Relaxed structures: P-6m2 MoP(10-10) on P-1 Ca2V2O7(101)

5 cells of MoP(10-10) on 1 of Ca2V2O7(101), with [1-216] along [010]; the film is strained by +1.0% and −3.7% in the plane and +1.4% along its normal. The learned potential PET-MAD placed the film on the substrate, for up to three pairs of terminations. DFT then relaxed up to 6 Å on each side of the interface, with the rest of the substrate held and the rest of the film rigid, and the same atoms of each slab alone.

The interface (16 Ca, 25 Mo, 56 O, 25 P and 16 V atoms), relaxed in r2SCAN+rVV10:
138
Lattice="6.9153 0 0 -0.3245 7.2178 0 0 0 51.2" pbc="T T F"
O 3.728 1.116 6.633
Ca 5.85 1.218 7.398
O 1.129 1.813 7.655
V 2.56 0.858 7.805
O 1.918 6.483 8.056
O 5.535 2.959 8.829
O 5.548 6.729 8.759
O 3.378 1.235 9.42
Ca 0.791 3.172 9.639
O 3.06 3.957 9.682
V 4.203 2.744 9.862
V 6.239 6.677 10.275
O 0.404 5.375 10.415
Ca 2.722 6.163 10.362
O 0.493 0.954 10.651
O 4.763 2.652 11.446
O 4.929 6.436 11.379
O 0.947 3.08 11.943
O 2.596 0.37 12.15
V 1.275 1.339 12.499
O 2.957 4.828 12.46
Ca 5.305 4.503 12.731
Ca 4.665 0.888 13.069
O 0.077 0.565 13.338
V 1.782 4.042 13.306
O 0.448 5.014 13.632
O 2.114 2.294 13.856
O 5.176 2.798 14.386
O 4.694 6.179 14.472
O 2.569 4.405 15.134
Ca -0.027 6.465 15.354
O 2.287 7.167 15.407
V 3.383 5.882 15.565
V 5.782 2.761 15.978
O -0.038 1.477 16.136
Ca 2.276 2.178 16.188
O 6.596 4.239 16.409
O 4.471 2.465 17.07
O 3.988 5.846 17.157
O 0.135 6.349 17.687
O 1.801 3.63 17.911
O 2.496 0.86 18.205
V 0.468 4.602 18.237
Ca 4.824 0.537 18.474
Ca 3.86 4.141 18.811
V 1.3 0.076 19.048
O 6.187 3.818 19.08
O -0.033 1.048 19.374
O 1.308 5.546 19.599
O 4.371 6.051 20.129
O 4.213 2.213 20.215
O 2.087 0.44 20.876
Ca 6.407 2.5 21.097
O 1.806 3.201 21.149
V 2.901 1.917 21.307
V 4.976 6.014 21.721
O 6.072 4.729 21.879
Ca 1.47 5.431 21.931
O 6.114 0.273 22.151
O 3.665 5.717 22.813
O 3.507 1.88 22.899
O 6.569 2.384 23.429
O 0.995 6.882 23.654
O 1.691 4.113 23.947
V -0.014 0.637 23.98
Ca 4.018 3.79 24.216
Ca 3.385 0.148 24.522
V 0.497 3.335 24.791
O 5.4 7.079 24.84
O 6.076 4.285 25.165
O 0.842 1.591 25.326
O 3.905 2.016 25.886
O 3.447 5.452 25.885
O 1.305 3.687 26.614
Ca 5.621 5.775 26.891
O 1.044 6.48 26.864
V 2.142 5.183 26.995
V 4.499 1.963 27.467
O 5.675 0.768 27.638
Ca 1.09 1.441 27.604
O 5.276 3.52 27.94
O 3.206 1.761 28.53
O 2.837 5.12 28.504
O 6.551 5.408 29.246
O 0.663 2.862 29.416
V 6.217 3.837 29.454
Ca 2.743 3.546 30.064
O 5.059 3.368 30.813
P 6.639 0.309 32.346
P 0.891 4.613 32.339
P 3.586 6.06 32.312
P 2.415 1.757 32.368
P 5.098 3.226 32.461
Mo 4.522 1.015 33.418
Mo 0.313 2.471 33.444
Mo 5.704 5.398 33.432
Mo 1.497 6.791 33.428
Mo 2.988 3.922 33.472
P 3.17 0.306 35.279
P 5.871 1.749 35.283
P 1.65 3.189 35.312
P 4.357 4.644 35.298
P 0.149 6.078 35.284
Mo 1.063 1.023 36.236
Mo 3.764 2.47 36.227
Mo 6.462 3.917 36.231
Mo 2.249 5.363 36.238
Mo 4.953 6.802 36.234
P 6.627 0.306 38.115
P 2.413 1.75 38.115
P 5.114 3.193 38.115
P 0.9 4.637 38.115
P 3.601 6.08 38.115
Mo 4.52 1.029 39.064
Mo 0.306 2.473 39.064
Mo 3.007 3.916 39.064
Mo 5.709 5.36 39.064
Mo 1.495 6.803 39.064
P 3.168 0.308 40.947
P 5.869 1.751 40.947
P 1.655 3.195 40.947
P 4.356 4.638 40.947
P 0.142 6.082 40.947
Mo 1.063 1.029 41.895
Mo 3.764 2.472 41.895
Mo 6.465 3.916 41.895
Mo 2.251 5.36 41.895
Mo 4.952 6.803 41.895
P 6.629 0.304 43.809
P 2.416 1.748 43.809
P 5.117 3.191 43.809
P 0.903 4.635 43.809
P 3.604 6.078 43.809
Mo 4.523 1.027 44.55
Mo 0.309 2.47 44.55
Mo 3.011 3.914 44.55
Mo 5.712 5.358 44.55
Mo 1.498 6.801 44.55

The strained slab of P-6m2 MoP(10-10) alone (25 Mo and 25 P atoms), relaxed in r2SCAN+rVV10:
50
Lattice="6.9153 0 0 -0.3245 7.2178 0 0 0 25.6" pbc="T T F"
P 6.648 0.307 6.692
P 2.434 1.75 6.692
P 5.135 3.194 6.692
P 0.921 4.638 6.692
P 3.623 6.081 6.692
Mo 4.541 1.029 7.748
Mo 0.327 2.472 7.748
Mo 3.028 3.916 7.748
Mo 5.729 5.359 7.748
Mo 1.516 6.803 7.748
P 3.19 0.307 9.591
P 5.892 1.75 9.591
P 1.678 3.194 9.591
P 4.379 4.638 9.591
P 0.165 6.081 9.591
Mo 1.083 1.029 10.533
Mo 3.785 2.472 10.533
Mo 6.486 3.916 10.533
Mo 2.272 5.359 10.533
Mo 4.973 6.803 10.533
P 6.648 0.307 12.414
P 2.434 1.75 12.414
P 5.135 3.194 12.414
P 0.921 4.637 12.414
P 3.622 6.081 12.414
Mo 4.541 1.029 13.362
Mo 0.327 2.473 13.362
Mo 3.029 3.916 13.362
Mo 5.73 5.36 13.362
Mo 1.516 6.803 13.362
P 3.189 0.308 15.246
P 5.89 1.752 15.246
P 1.676 3.195 15.246
P 4.377 4.639 15.246
P 0.163 6.082 15.246
Mo 1.084 1.029 16.194
Mo 3.785 2.473 16.194
Mo 6.486 3.916 16.194
Mo 2.272 5.36 16.194
Mo 4.974 6.803 16.194
P 6.651 0.304 18.108
P 2.437 1.748 18.108
P 5.138 3.192 18.108
P 0.924 4.635 18.108
P 3.625 6.079 18.108
Mo 4.545 1.027 18.849
Mo 0.331 2.471 18.849
Mo 3.032 3.914 18.849
Mo 5.733 5.358 18.849
Mo 1.519 6.801 18.849
